Relaxed crystal structures

La6OsI10 (P-1), relaxed in PBE:
{"group": "P-1", "cell": {"a": 8.212, "b": 10.042, "c": 10.364, "alpha": 107.46, "beta": 96.83, "gamma": 104.77}, "sites": [["La", "2i", 0.0371, 0.7311, 0.9223], ["La", "2i", 0.1259, 0.0495, 0.7553], ["La", "2i", 0.3568, 0.1335, 0.1748], ["Os", "1a", 0, 0, 0], ["I", "2i", 0.0888, 0.3732, 0.8247], ["I", "2i", 0.2187, 0.745, 0.657], ["I", "2i", 0.251, 0.0825, 0.4543], ["I", "2i", 0.3392, 0.4544, 0.2723], ["I", "2i", 0.4528, 0.8167, 0.086]]}

LiLaPdPb (F-43m), relaxed in PBE:
{"group": "F-43m", "cell": {"a": 7.069}, "sites": [["La", "4a", 0, 0, 0], ["Pb", "4b", 0.5, 0.5, 0.5], ["Pd", "4c", 0.25, 0.25, 0.25], ["Li", "4d", 0.75, 0.75, 0.75]]}
